Relaxed structures: P63mc AlN(11-20) on I41/amd SrCu2O2(100)

2 cells of AlN(11-20) on 1 of SrCu2O2(100), with [1-100] along [010]; the film is strained by +0.9% and −1.1% in the plane and +0.2% along its normal. The learned potential PET-MAD placed the film on the substrate, for up to three pairs of terminations. DFT then relaxed up to 6 Å on each side of the interface, with the rest of the substrate held and the rest of the film rigid, and the same atoms of each slab alone.

The interface (48 Al, 28 Cu, 48 N, 28 O and 14 Sr atoms), relaxed in r2SCAN+rVV10:
166
Lattice="5.4182 0 0 0 9.8326 0 0 0 50.4" pbc="T T F"
Cu 5.415 0.547 7.304
O 5.417 2.386 7.762
Cu 1.364 8.477 7.829
Cu 4.051 8.473 7.833
Sr 2.707 2.336 7.887
O 2.704 4.696 7.899
Sr 0.001 4.889 7.864
O 0 7.284 8.007
O 2.708 9.695 8.009
Cu 2.71 5.971 9.177
Cu 0 1.541 9.472
O 2.712 7.276 10.498
O 5.416 0.026 10.606
O 2.71 2.389 10.563
Cu 1.355 3.643 10.555
Cu 4.063 3.644 10.555
O 0 4.889 10.591
Sr 5.417 7.349 10.555
Sr 2.709 9.758 10.58
Cu 2.71 6.097 11.899
Cu 0.001 1.19 11.996
O 2.709 0.013 13.294
O 0 2.471 13.294
Sr 2.709 2.458 13.294
Sr 0 4.916 13.294
O 2.709 4.903 13.294
O 0 7.361 13.294
Cu 1.355 8.604 13.294
Cu 4.064 8.604 13.294
Cu 0 1.229 14.649
Cu 2.709 6.145 14.649
Sr 2.709 0 16.003
O 2.709 2.445 16.003
Cu 1.355 3.687 16.003
Cu 4.064 3.687 16.003
O 0 4.929 16.003
Sr 0 7.374 16.003
O 2.709 7.388 16.003
O 0 9.819 16.003
Cu 0 1.229 17.358
Cu 2.709 6.145 17.358
O 2.709 0.013 18.712
O 0 2.471 18.712
Sr 2.709 2.458 18.712
Sr 0 4.916 18.712
O 2.709 4.903 18.712
O 0 7.361 18.712
Cu 1.355 8.604 18.712
Cu 4.064 8.604 18.712
Cu 0.011 1.294 20.132
Cu 2.701 6.099 20.113
O 2.708 2.459 21.268
Cu 1.357 3.704 21.316
Cu 4.067 3.696 21.274
O 0 4.942 21.263
O 0.024 0.085 21.519
O 2.697 7.321 21.484
Sr 5.388 7.428 21.459
Sr 2.739 9.819 21.482
Cu 0.043 1.267 22.947
Cu 2.634 6.128 22.898
Sr 2.814 2.538 23.892
Sr 5.273 4.921 23.879
Cu 1.397 8.591 23.972
O 2.695 0.105 24.19
O 5.406 7.317 24.221
O 5.35 2.506 24.316
O 2.692 4.897 24.294
Cu 3.563 7.42 24.811
Cu 4.487 9.76 24.82
Al 2.152 0.352 26.086
Al 0.448 2.775 26.096
Al 2.196 5.216 26.067
N 2.232 7.082 26.115
Al 0.468 7.62 26.106
N 0.429 9.493 26.103
N 2.175 2.166 26.16
N 0.456 4.628 26.157
Al 4.913 0.292 27.618
N 4.907 2.17 27.598
Al 3.114 2.751 27.617
N 3.144 4.64 27.591
Al 4.939 5.189 27.623
N 4.933 7.083 27.614
Al 3.139 7.666 27.634
N 3.115 9.549 27.589
Al 2.212 0.3 29.165
N 2.217 2.186 29.185
Al 0.415 2.748 29.163
N 0.419 4.636 29.188
Al 2.22 5.199 29.158
N 2.223 7.095 29.174
Al 0.425 7.665 29.174
N 0.412 9.556 29.167
Al 4.926 0.292 30.723
N 4.925 2.18 30.718
Al 3.125 2.752 30.726
N 3.128 4.643 30.717
Al 4.929 5.206 30.726
N 4.928 7.1 30.719
Al 3.126 7.663 30.725
N 3.124 9.555 30.714
Al 2.22 0.29 32.275
N 2.217 2.182 32.274
Al 0.416 2.748 32.275
N 0.418 4.639 32.276
Al 2.22 5.207 32.275
N 2.217 7.098 32.274
Al 0.416 7.665 32.275
N 0.418 9.556 32.276
Al 4.929 0.29 33.829
N 4.926 2.182 33.828
Al 3.125 2.748 33.828
N 3.127 4.639 33.829
Al 4.929 5.207 33.829
N 4.926 7.098 33.828
Al 3.125 7.665 33.828
N 3.127 9.556 33.829
Al 2.22 0.29 35.382
N 2.217 2.182 35.381
Al 0.416 2.748 35.381
N 0.418 4.639 35.382
Al 2.22 5.207 35.382
N 2.217 7.098 35.381
Al 0.416 7.665 35.381
N 0.418 9.556 35.382
Al 4.929 0.29 36.935
N 4.926 2.182 36.934
Al 3.125 2.748 36.934
N 3.127 4.639 36.935
Al 4.929 5.207 36.935
N 4.926 7.098 36.934
Al 3.125 7.665 36.934
N 3.127 9.556 36.935
Al 2.216 0.291 38.482
N 2.216 2.181 38.483
Al 0.418 2.749 38.482
N 0.418 4.639 38.485
Al 2.216 5.208 38.482
N 2.216 7.097 38.483
Al 0.418 7.665 38.482
N 0.418 9.555 38.485
Al 4.922 0.291 40.018
N 4.934 2.185 40.037
Al 3.129 2.749 40.017
N 3.117 4.644 40.038
Al 4.922 5.207 40.018
N 4.934 7.102 40.037
Al 3.129 7.666 40.017
N 3.117 9.56 40.038
Al 2.205 0.284 41.631
N 2.217 2.173 41.592
Al 0.428 2.742 41.631
N 0.415 4.631 41.594
Al 2.205 5.2 41.631
N 2.217 7.089 41.592
Al 0.428 7.658 41.631
N 0.415 9.548 41.594
Al 4.762 0.383 42.946
Al 3.285 2.84 42.945
Al 4.762 5.299 42.946
Al 3.285 7.756 42.945
N 4.926 2.144 43.117
N 3.122 4.602 43.117
N 4.926 7.06 43.117
N 3.122 9.519 43.117

The strained slab of P63mc AlN(11-20) alone (48 Al and 48 N atoms), relaxed in r2SCAN+rVV10:
96
Lattice="5.4182 0 0 0 9.8326 0 0 0 30.24" pbc="T T F"
N 2.22 2.148 6.593
N 0.414 4.606 6.593
N 2.22 7.065 6.593
N 0.414 9.523 6.593
Al 2.06 0.382 6.764
Al 0.574 2.84 6.764
Al 2.06 5.299 6.764
Al 0.574 7.757 6.764
Al 4.916 0.284 8.085
N 4.927 2.173 8.127
Al 3.137 2.742 8.085
N 3.126 4.631 8.127
Al 4.916 5.2 8.085
N 4.927 7.09 8.127
Al 3.137 7.659 8.085
N 3.126 9.548 8.127
Al 2.214 0.293 9.697
N 2.226 2.187 9.681
Al 0.42 2.751 9.697
N 0.409 4.645 9.681
Al 2.214 5.209 9.697
N 2.226 7.103 9.681
Al 0.42 7.668 9.697
N 0.409 9.561 9.681
Al 4.927 0.292 11.235
N 4.926 2.183 11.239
Al 3.125 2.751 11.234
N 3.127 4.642 11.239
Al 4.927 5.209 11.235
N 4.926 7.1 11.239
Al 3.125 7.667 11.234
N 3.127 9.558 11.239
Al 2.219 0.293 12.79
N 2.217 2.185 12.789
Al 0.415 2.751 12.789
N 0.417 4.643 12.79
Al 2.219 5.21 12.79
N 2.217 7.102 12.789
Al 0.415 7.668 12.789
N 0.417 9.559 12.79
Al 4.928 0.293 14.343
N 4.926 2.185 14.342
Al 3.124 2.751 14.343
N 3.126 4.643 14.344
Al 4.928 5.21 14.343
N 4.926 7.102 14.342
Al 3.124 7.668 14.343
N 3.126 9.559 14.344
Al 2.219 0.293 15.896
N 2.217 2.185 15.896
Al 0.415 2.751 15.896
N 0.417 4.643 15.897
Al 2.219 5.21 15.896
N 2.217 7.102 15.896
Al 0.415 7.668 15.896
N 0.417 9.559 15.897
Al 4.928 0.293 17.45
N 4.926 2.185 17.449
Al 3.124 2.751 17.449
Al 4.928 5.21 17.45
N 4.926 7.102 17.449
Al 3.124 7.668 17.449
N 3.126 4.643 17.45
N 3.126 9.559 17.45
Al 2.216 0.294 18.997
N 2.215 2.184 18.998
Al 0.417 2.752 18.996
N 0.418 4.642 19
Al 2.216 5.211 18.997
N 2.215 7.101 18.998
Al 0.417 7.669 18.996
N 0.418 9.559 19
Al 4.921 0.294 20.533
Al 3.128 2.752 20.532
Al 4.921 5.211 20.533
Al 3.128 7.669 20.532
N 4.934 2.189 20.552
N 3.116 4.647 20.553
N 4.934 7.105 20.552
N 3.116 9.563 20.553
Al 2.204 0.287 22.146
N 2.216 2.176 22.107
Al 0.427 2.745 22.145
N 0.414 4.635 22.109
Al 2.204 5.203 22.146
N 2.216 7.093 22.107
Al 0.427 7.661 22.145
N 0.414 9.551 22.109
Al 4.761 0.386 23.46
Al 3.285 2.843 23.459
Al 4.761 5.302 23.46
Al 3.285 7.759 23.459
N 4.926 2.147 23.632
N 3.121 4.606 23.632
N 4.926 7.064 23.632
N 3.121 9.522 23.632
